Relaxed structures from a DFT study of As on N's site at the threading mixed (a+c) dislocation in GaN (P63mc)

They can include metastable forms and reference structures, such as a clean host or a free molecule. Learned potentials proposed many of the starting structures, and made any amorphous part.

The defect in the dipole's cell (AsGa336N335, charge +1, net moment 1 μB), relaxed in r2SCAN:
672
Lattice="19.2073 -19.3712 2.4399 18.9034 19.3712 -3.2153 0 0 10.3674" pbc="T T T"
N 13.743 12.044 -2.032
N 21.72 9.215 -1.77
N 16.982 11.98 -1.809
N 23.351 11.997 -1.785
N 20.191 11.979 -1.73
N 15.517 14.823 -1.709
N 18.762 14.76 -1.611
N 21.944 14.762 -1.613
Ga 28.039 7.458 -1.532
Ga 13.696 10.13 -1.488
Ga 15.304 7.27 -1.351
Ga 26.455 10.169 -1.381
N 20.642 17.536 -1.403
N 17.461 17.565 -1.399
Ga 26.609 4.73 -1.158
Ga 24.911 7.433 -1.216
Ga 16.915 10.101 -1.232
Ga 23.308 10.162 -1.177
Ga 15.379 12.926 -1.229
Ga 24.95 12.919 -1.181
Ga 18.554 7.34 -1.126
Ga 21.758 7.39 -1.087
Ga 20.13 10.128 -1.128
Ga 18.604 12.891 -1.083
Ga 21.795 12.907 -1.069
Ga 23.497 4.658 -0.96
Ga 20.327 4.612 -0.92
Ga 17.197 15.693 -0.943
Ga 20.391 15.672 -0.905
Ga 28.59 2.102 -0.834
Ga 22.279 1.874 -0.659
Ga 25.431 1.937 -0.739
Ga 19.097 18.45 -0.682
Ga 35.35 0.969 -0.613
Ga 32.214 1.246 -0.624
Ga 19.125 1.823 -0.636
Ga 27.306 -0.775 -0.438
N 32.566 4.78 -0.412
N 7.085 4.645 -0.264
Ga 12.846 0.535 -0.124
Ga 34.168 3.782 -0.132
N 10.36 4.575 -0.091
Ga 9.884 0.841 0.041
N 8.868 7.402 -0.038
Ga 3.578 0.921 0.068
Ga 6.738 0.914 0.053
Ga 29.468 -3.593 0.239
N 29.541 4.819 0.225
N 10.536 10.221 0.152
N 31.35 -4.409 0.28
Ga 16.78 -3.801 0.302
Ga 5.448 3.697 0.277
Ga 8.657 3.663 0.348
N 12.124 7.317 0.257
N 13.731 4.396 0.429
N 27.975 7.484 0.407
Ga 7.212 6.47 0.47
N 13.744 10.141 0.481
Ga 11.93 3.568 0.575
N 15.337 7.263 0.62
N 26.407 10.191 0.562
N 12.201 -4.771 0.716
Ga 31.179 4.11 0.669
Ga 10.429 6.408 0.667
N 24.886 7.429 0.728
N 16.932 10.107 0.733
N 15.409 12.95 0.739
Ga 15.394 -6.589 0.819
Ga 31.305 -6.317 0.844
N 26.579 4.709 0.781
N 18.568 7.323 0.836
N 20.124 10.133 0.828
N 23.282 10.172 0.772
N 24.903 12.952 0.767
N 10.645 -7.434 0.871
N 17.122 4.496 0.93
Ga 29.602 6.624 0.853
N 21.756 7.379 0.866
Ga 12.089 9.189 0.92
N 18.597 12.912 0.876
N 21.765 12.931 0.884
N 33.47 -1.681 1.048
N 20.35 4.581 1.039
N 23.503 4.636 0.989
Ga 13.679 6.275 1.049
Ga 28.02 9.285 1.043
N 17.192 15.726 1.014
N 20.356 15.707 1.049
N 28.634 2.036 1.113
N 7.557 -7.383 1.23
Ga 13.842 -4.061 1.175
N 25.454 1.908 1.215
Ga 15.306 9.139 1.235
Ga 13.767 11.977 1.169
Ga 12.277 -6.582 1.322
N 9.229 -4.663 1.264
Ga 33.147 -3.557 1.339
N 35.365 1.013 1.345
N 32.249 1.323 1.315
N 15.998 1.639 1.347
N 19.151 1.78 1.321
N 22.306 1.842 1.297
Ga 26.498 6.551 1.289
Ga 24.884 9.258 1.333
N 19.054 18.491 1.272
N 30.275 -0.498 1.356
Ga 28.182 3.865 1.362
Ga 16.962 6.384 1.42
Ga 18.53 9.186 1.43
Ga 16.978 11.957 1.41
Ga 23.355 11.995 1.449
Ga 10.695 -9.236 1.483
N 6.171 -4.604 1.502
N 27.271 -0.777 1.5
Ga 23.367 6.491 1.506
Ga 21.727 9.226 1.462
Ga 20.184 11.97 1.497
Ga 15.566 14.78 1.498
N 11.2 -1.984 1.562
N 21.048 -0.96 1.634
N 24.189 -0.906 1.581
Ga 15.583 3.51 1.581
Ga 25.115 3.762 1.646
Ga 20.193 6.447 1.55
Ga 18.757 14.739 1.611
Ga 21.932 14.747 1.616
N 8.063 -1.846 1.689
N 14.754 -1.365 1.696
N 17.883 -1.056 1.708
Ga 18.798 3.649 1.737
Ga 21.982 3.706 1.749
Ga 9.17 -6.501 1.773
Ga 10.833 -3.822 1.845
N 4.905 -1.829 1.775
Ga 35.143 -0.865 1.78
N 12.826 0.569 1.805
N 34.141 3.862 1.8
Ga 17.449 17.536 1.828
Ga 20.62 17.515 1.824
N 22.978 -3.704 1.906
N 26.118 -3.649 1.897
Ga 32.082 -0.586 1.879
Ga 27.11 1.099 1.916
N 19.846 -3.749 1.998
N 3.601 0.944 2.023
N 6.762 0.943 2.007
N 9.898 0.885 1.992
Ga 23.936 0.97 2.002
Ga 30.371 1.541 1.98
N 23.073 -14.725 2.134
Ga 7.776 -3.705 2.138
N 29.236 -3.43 2.125
Ga 17.652 0.83 2.093
Ga 20.782 0.915 2.055
Ga 33.861 2.008 2.118
N 19.903 -14.724 2.195
N 21.613 -6.49 2.172
N 24.805 -6.458 2.156
N 16.757 -3.883 2.238
Ga 28.926 -1.539 2.18
Ga 14.647 0.576 2.246
N 5.474 3.723 2.234
N 21.63 -11.983 2.27
N 24.83 -11.969 2.262
N 20.09 -9.251 2.349
N 23.267 -9.229 2.257
N 26.487 -9.2 2.333
N 28.05 -6.409 2.313
Ga 4.649 -3.688 2.269
Ga 22.67 -1.832 2.344
Ga 25.813 -1.762 2.297
N 8.688 3.702 2.31
N 16.785 -14.661 2.378
N 18.474 -11.972 2.424
N 18.466 -6.542 2.356
Ga 19.526 -1.884 2.418
Ga 12.875 -1.404 2.404
Ga 9.709 -1.002 2.39
N 7.236 6.493 2.43
Ga 19.62 -18.452 2.545
Ga 16.376 -2.038 2.521
Ga 3.359 -0.921 2.509
Ga 6.529 -0.928 2.463
N 11.963 3.598 2.534
N 31.055 3.768 2.478
N 16.935 -9.26 2.605
Ga 24.587 -4.582 2.622
Ga 27.746 -4.509 2.638
N 10.464 6.43 2.634
Ga 21.48 -15.684 2.734
N 15.335 -11.939 2.733
Ga 21.451 -4.625 2.664
Ga 11.563 1.698 2.723
Ga 2.053 1.847 2.749
Ga 8.387 1.818 2.738
Ga 5.219 1.852 2.726
Ga 18.34 -15.678 2.841
Ga 23.223 -7.376 2.83
N 15.336 -6.561 2.757
N 31.397 -6.31 2.839
Ga 18.368 -4.688 2.841
Ga 32.671 4.68 2.839
N 29.544 6.556 2.789
Ga 20.062 -12.922 2.94
Ga 23.222 -12.909 2.86
Ga 21.692 -10.157 2.934
Ga 24.869 -10.129 2.917
Ga 20.078 -7.415 2.936
Ga 26.429 -7.333 2.899
N 12.125 9.189 2.892
N 13.787 -9.239 2.994
N 13.722 -3.775 2.992
Ga 7.102 4.615 2.957
N 13.736 6.288 3.027
N 27.972 9.254 2.983
Ga 18.548 -10.167 3.108
Ga 28.086 -10.111 3.063
Ga 10.36 4.527 3.121
N 13.799 11.978 3.136
Ga 16.938 -12.888 3.167
N 12.204 -11.891 3.175
Ga 16.961 -7.444 3.221
Ga 29.689 -7.264 3.205
N 26.444 6.506 3.231
Ga 8.851 7.378 3.177
N 15.341 9.133 3.204
N 12.215 -6.524 3.261
Ga 15.308 -4.723 3.316
N 33.204 -3.549 3.31
N 28.086 3.773 3.301
N 24.856 9.241 3.278
Ga 15.411 -10.145 3.431
N 10.638 -9.202 3.424
N 16.989 6.364 3.384
N 18.546 9.181 3.39
N 21.722 9.215 3.414
Ga 10.493 10.187 3.356
N 17.002 11.967 3.374
N 23.354 11.997 3.398
N 15.533 3.516 3.524
Ga 29.69 4.766 3.468
N 20.184 6.423 3.506
N 23.335 6.459 3.455
Ga 12.081 7.282 3.466
N 20.199 11.976 3.453
N 15.603 14.809 3.462
Ga 13.83 -12.8 3.57
N 25.051 3.713 3.591
N 18.788 14.756 3.569
N 21.953 14.761 3.569
Ga 13.838 -7.445 3.656
N 9.109 -6.459 3.716
Ga 31.697 -4.619 3.733
N 35.111 -0.826 3.735
N 18.762 3.617 3.695
N 21.936 3.662 3.703
Ga 13.757 4.404 3.661
Ga 28.04 7.462 3.652
Ga 13.72 10.094 3.702
N 10.736 -3.736 3.78
N 32.067 -0.579 3.819
Ga 15.311 7.258 3.834
Ga 26.455 10.17 3.802
N 20.646 17.536 3.78
N 17.469 17.563 3.787
Ga 12.267 -10.102 3.85
N 27.041 1.06 3.876
N 30.301 1.42 3.916
Ga 12.35 -4.725 3.963
N 17.606 0.787 4.042
N 20.731 0.864 4.008
N 23.878 0.917 3.959
Ga 26.607 4.74 4.022
Ga 24.91 7.436 3.967
Ga 16.923 10.092 3.953
Ga 23.309 10.162 4.007
Ga 15.407 12.915 3.953
Ga 24.952 12.92 4.003
Ga 10.712 -7.413 4.116
N 7.708 -3.654 4.083
N 28.85 -1.497 4.123
N 33.859 2.089 4.066
Ga 17.081 4.542 4.145
Ga 18.556 7.337 4.058
Ga 21.758 7.391 4.097
Ga 20.133 10.126 4.056
Ga 18.616 12.888 4.1
Ga 21.799 12.907 4.114
N 4.596 -3.647 4.219
N 14.608 0.547 4.179
Ga 23.492 4.665 4.224
Ga 17.235 15.687 4.247
N 22.622 -1.886 4.299
N 25.771 -1.815 4.26
Ga 33.466 -1.716 4.283
N 12.82 -1.328 4.339
N 9.649 -0.948 4.349
Ga 28.58 2.135 4.341
Ga 20.326 4.612 4.264
Ga 20.404 15.672 4.279
N 19.477 -1.94 4.373
N 6.47 -0.88 4.418
Ga 25.411 1.965 4.442
N 19.639 -18.425 4.5
Ga 7.584 -7.381 4.472
Ga 9.26 -4.689 4.508
N 16.374 -2.118 4.471
N 3.308 -0.88 4.463
Ga 19.123 1.823 4.548
Ga 22.272 1.878 4.525
Ga 19.102 18.451 4.502
N 21.403 -4.669 4.616
N 24.565 -4.62 4.584
N 27.738 -4.539 4.616
Ga 30.288 -0.41 4.634
Ga 35.351 0.973 4.569
Ga 32.222 1.275 4.559
Ga 15.975 1.712 4.57
N 21.497 -15.661 4.687
Ga 6.167 -4.619 4.739
N 11.499 1.785 4.681
N 2.005 1.887 4.701
N 5.175 1.893 4.68
N 8.348 1.869 4.694
N 18.344 -15.648 4.79
N 23.234 -12.891 4.814
N 23.209 -7.391 4.785
N 18.292 -4.747 4.785
Ga 29.096 -3.245 4.794
Ga 11.148 -2.073 4.796
Ga 24.156 -0.864 4.812
Ga 27.222 -0.675 4.755
N 32.573 4.785 4.775
N 20.055 -12.905 4.889
N 21.68 -10.154 4.884
N 24.882 -10.12 4.875
N 20.035 -7.436 4.883
N 26.453 -7.332 4.864
Ga 8.032 -1.881 4.916
Ga 14.725 -1.286 4.935
Ga 17.861 -0.995 4.931
Ga 21.021 -0.919 4.863
N 7.084 4.642 4.919
N 28.116 -10.105 5.029
Ga 4.879 -1.851 5.003
N 16.909 -12.866 5.108
N 18.514 -10.167 5.052
Ga 22.95 -3.669 5.14
Ga 26.087 -3.601 5.146
Ga 12.846 0.535 5.06
Ga 34.172 3.785 5.054
N 10.36 4.573 5.092
N 8.866 7.394 5.144
N 16.894 -7.476 5.163
N 29.748 -7.264 5.184
Ga 19.83 -3.71 5.233
Ga 9.883 0.841 5.224
Ga 6.738 0.913 5.236
Ga 18.103 -17.511 5.256
N 15.191 -4.816 5.253
Ga 3.577 0.921 5.252
N 10.535 10.198 5.329
Ga 19.954 -14.758 5.43
Ga 23.108 -14.752 5.363
N 15.356 -10.164 5.372
Ga 21.609 -6.465 5.403
Ga 24.784 -6.432 5.377
N 29.542 4.825 5.408
N 12.125 7.309 5.44
N 13.761 -12.847 5.509
Ga 21.659 -11.994 5.504
Ga 24.838 -11.978 5.487
Ga 23.269 -9.219 5.487
Ga 28.025 -6.362 5.544
Ga 16.778 -3.8 5.487
Ga 5.448 3.696 5.46
Ga 8.657 3.662 5.531
Ga 16.858 -14.711 5.617
Ga 20.114 -9.243 5.586
Ga 26.472 -9.192 5.552
N 13.764 -7.48 5.596
Ga 18.486 -6.514 5.597
N 31.715 -4.566 5.643
N 13.732 4.392 5.613
N 27.975 7.485 5.591
Ga 18.524 -11.99 5.663
Ga 7.21 6.466 5.654
N 13.755 10.121 5.673
N 26.407 10.192 5.746
N 12.205 -10.133 5.789
Ga 16.981 -9.271 5.847
Ga 11.931 3.566 5.759
Ga 31.179 4.116 5.844
N 15.341 7.255 5.806
N 12.201 -4.77 5.9
Ga 10.429 6.404 5.851
N 24.885 7.43 5.912
N 16.936 10.1 5.917
N 15.416 12.935 5.921
Ga 15.399 -11.976 5.975
Ga 15.394 -6.588 6.003
N 26.575 4.712 5.964
Ga 29.603 6.627 6.037
N 18.571 7.32 6.02
N 20.126 10.131 6.012
N 23.283 10.172 5.956
N 24.904 12.952 5.951
N 10.646 -7.433 6.055
Ga 31.384 -6.436 6.089
N 17.124 4.493 6.115
N 21.757 7.378 6.05
Ga 12.092 9.18 6.102
N 18.601 12.909 6.059
N 21.767 12.93 6.067
Ga 13.845 -9.268 6.238
N 33.48 -1.683 6.238
N 20.352 4.579 6.223
N 23.504 4.635 6.174
Ga 13.68 6.272 6.233
Ga 28.02 9.286 6.227
N 17.209 15.718 6.207
N 20.363 15.706 6.234
N 28.632 2.052 6.288
Ga 12.275 -11.927 6.418
N 7.558 -7.382 6.414
N 9.23 -4.663 6.447
Ga 13.841 -4.06 6.359
N 25.456 1.905 6.4
Ga 15.309 9.132 6.422
Ga 13.769 11.966 6.365
Ga 12.278 -6.581 6.506
N 30.282 -0.374 6.544
N 35.377 1.015 6.527
N 32.277 1.345 6.496
N 15.999 1.638 6.531
N 19.153 1.778 6.506
N 22.309 1.839 6.482
Ga 28.178 3.874 6.547
Ga 26.497 6.553 6.473
Ga 24.884 9.258 6.517
N 19.06 18.492 6.455
Ga 33.27 -3.578 6.558
Ga 16.963 6.381 6.605
Ga 18.532 9.183 6.614
Ga 21.729 9.224 6.646
Ga 16.981 11.952 6.592
Ga 23.356 11.994 6.633
Ga 10.696 -9.234 6.666
N 6.175 -4.604 6.685
N 11.201 -1.983 6.745
N 27.286 -0.776 6.698
Ga 20.194 6.445 6.734
Ga 23.368 6.49 6.69
Ga 20.187 11.968 6.681
Ga 15.581 14.765 6.693
N 21.055 -0.962 6.819
N 24.205 -0.914 6.766
Ga 15.583 3.509 6.764
Ga 25.116 3.762 6.834
Ga 18.767 14.735 6.797
Ga 21.936 14.746 6.801
N 8.064 -1.846 6.873
N 14.755 -1.365 6.88
N 17.886 -1.057 6.892
Ga 18.799 3.648 6.922
Ga 21.983 3.703 6.934
Ga 9.171 -6.5 6.957
Ga 10.833 -3.821 7.029
N 4.907 -1.828 6.958
Ga 35.153 -0.862 6.964
N 12.827 0.569 6.989
N 34.146 3.864 6.988
Ga 17.457 17.533 7.01
Ga 20.623 17.514 7.008
N 23.001 -3.707 7.095
N 26.197 -3.668 7.111
As 29.938 -3.641 7.059
Ga 32.09 -0.569 7.055
Ga 27.119 1.12 7.115
N 18.056 -17.462 7.208
N 19.854 -3.75 7.183
N 3.604 0.945 7.206
N 6.763 0.943 7.19
N 9.898 0.886 7.175
Ga 20.785 0.913 7.24
Ga 23.941 0.965 7.189
Ga 30.399 1.604 7.185
N 23.072 -14.727 7.317
N 24.805 -6.464 7.335
Ga 7.778 -3.705 7.322
Ga 17.654 0.83 7.277
Ga 33.879 2.01 7.308
N 19.903 -14.724 7.379
N 24.827 -11.975 7.445
N 23.266 -9.23 7.441
N 21.614 -6.489 7.354
N 16.76 -3.883 7.422
Ga 28.972 -1.409 7.404
Ga 14.647 0.575 7.43
N 5.474 3.723 7.418
N 21.63 -11.984 7.454
N 20.09 -9.251 7.533
N 26.481 -9.219 7.513
N 18.467 -6.541 7.54
N 28.035 -6.455 7.513
Ga 4.654 -3.688 7.453
Ga 22.682 -1.833 7.532
Ga 25.834 -1.772 7.497
N 8.689 3.702 7.494
N 16.786 -14.66 7.56
N 18.475 -11.972 7.608
Ga 19.531 -1.884 7.603
Ga 12.876 -1.403 7.588
Ga 9.709 -1.001 7.574
Ga 6.53 -0.927 7.646
N 7.235 6.491 7.614
Ga 19.62 -18.452 7.728
Ga 16.378 -2.038 7.706
Ga 3.362 -0.921 7.693
N 11.963 3.599 7.718
N 31.045 3.748 7.656
N 16.935 -9.259 7.789
Ga 21.464 -4.625 7.849
Ga 24.62 -4.588 7.812
N 10.465 6.43 7.818
Ga 21.479 -15.685 7.918
N 15.337 -11.937 7.918
N 15.337 -6.56 7.941
Ga 27.828 -4.568 7.937
Ga 11.563 1.698 7.907
Ga 2.056 1.847 7.933
Ga 8.388 1.819 7.922
Ga 5.22 1.853 7.91
Ga 18.341 -15.678 8.024
Ga 23.221 -12.912 8.043
Ga 23.222 -7.376 8.014
N 31.428 -6.405 8.049
Ga 18.373 -4.688 8.025
Ga 32.667 4.669 8.022
N 29.543 6.546 7.974
Ga 20.061 -12.922 8.124
Ga 21.691 -10.158 8.117
Ga 24.864 -10.138 8.101
Ga 20.078 -7.414 8.12
Ga 26.413 -7.36 8.08
Ga 7.102 4.614 8.141
N 12.121 9.192 8.076
Ga 28.084 -10.122 8.247
N 13.788 -9.238 8.178
N 13.723 -3.775 8.176
N 13.735 6.291 8.211
N 27.972 9.25 8.167
Ga 18.549 -10.166 8.292
Ga 10.361 4.528 8.305
Ga 16.939 -12.887 8.35
N 12.206 -11.889 8.359
Ga 16.962 -7.443 8.404
Ga 29.696 -7.3 8.395
N 12.215 -6.524 8.445
N 26.444 6.499 8.416
Ga 8.851 7.377 8.361
N 15.324 9.155 8.391
Ga 15.31 -4.723 8.5
N 33.28 -3.564 8.51
N 28.085 3.753 8.49
N 24.856 9.239 8.463
Ga 10.493 10.185 8.545
Ga 15.412 -10.144 8.615
N 10.639 -9.202 8.607
N 16.984 6.371 8.569
N 23.336 6.455 8.639
Ga 12.081 7.286 8.65
N 18.539 9.186 8.574
N 15.533 3.517 8.707
Ga 29.683 4.756 8.656
N 20.183 6.424 8.69
Ga 13.832 -12.796 8.754
Ga 13.839 -7.444 8.84
Ga 31.664 -4.572 8.766
N 25.057 3.697 8.778
Ga 13.758 4.407 8.844
N 9.109 -6.459 8.899
N 35.123 -0.826 8.917
N 18.761 3.618 8.879
N 21.937 3.659 8.887
Ga 12.268 -10.101 9.034
N 10.737 -3.736 8.963
N 32.089 -0.597 8.989
Ga 12.35 -4.725 9.146
N 23.886 0.908 9.143
N 27.068 1.009 9.069
N 30.301 1.372 9.115
N 17.608 0.787 9.226
N 20.735 0.862 9.192
Ga 10.712 -7.412 9.3
N 7.709 -3.654 9.267
N 28.934 -1.727 9.347
N 33.851 2.081 9.257
Ga 17.079 4.545 9.328
N 4.598 -3.647 9.403
N 25.79 -1.835 9.443
Ga 33.486 -1.738 9.449
N 14.61 0.547 9.362
N 22.635 -1.888 9.484
N 12.821 -1.327 9.523
N 9.649 -0.947 9.533
N 19.482 -1.941 9.556
N 3.31 -0.879 9.646
N 6.471 -0.879 9.602
N 19.644 -18.424 9.683
Ga 7.584 -7.381 9.656
Ga 9.261 -4.689 9.692
N 16.377 -2.118 9.655
N 21.418 -4.668 9.799
N 24.607 -4.623 9.765
Ga 30.306 -0.511 9.806
Ga 15.977 1.712 9.754
N 21.498 -15.661 9.871
Ga 6.169 -4.62 9.923
N 27.893 -4.555 9.906
N 11.5 1.786 9.865
N 2.005 1.888 9.886
N 5.175 1.894 9.864
N 8.349 1.87 9.878
N 18.345 -15.647 9.974
N 23.232 -12.892 9.997
N 23.209 -7.39 9.969
N 26.435 -7.352 10.044
N 18.297 -4.747 9.968
Ga 11.148 -2.072 9.98
Ga 21.029 -0.922 10.046
Ga 24.178 -0.873 9.996
N 20.055 -12.905 10.073
N 21.679 -10.154 10.068
N 24.877 -10.126 10.059
N 20.036 -7.434 10.067
Ga 8.033 -1.881 10.1
Ga 14.726 -1.286 10.118
Ga 17.865 -0.996 10.115
N 18.514 -10.166 10.236
N 28.113 -10.109 10.214
Ga 4.881 -1.851 10.187
N 16.909 -12.865 10.291
N 16.894 -7.477 10.347
Ga 22.975 -3.673 10.319
Ga 26.161 -3.613 10.318
Ga 18.11 -17.509 10.44
N 29.729 -7.289 10.366
N 15.193 -4.816 10.436
Ga 19.838 -3.711 10.415
Ga 23.108 -14.752 10.547
Ga 19.956 -14.758 10.614
N 15.354 -10.167 10.556
Ga 21.61 -6.464 10.587
Ga 24.785 -6.433 10.564
N 13.756 -12.856 10.694
Ga 21.658 -11.994 10.687
Ga 24.836 -11.982 10.672
Ga 23.268 -9.219 10.67
Ga 26.466 -9.202 10.739
Ga 28.012 -6.409 10.718
Ga 16.861 -14.708 10.803
Ga 18.524 -11.989 10.847
Ga 20.114 -9.242 10.77
N 13.763 -7.481 10.78
Ga 18.486 -6.514 10.781
N 12.203 -10.136 10.973
Ga 16.98 -9.272 11.03
Ga 15.396 -11.98 11.159
Ga 13.843 -9.27 11.422
Ga 12.272 -11.931 11.603
N 18.055 -17.462 12.393
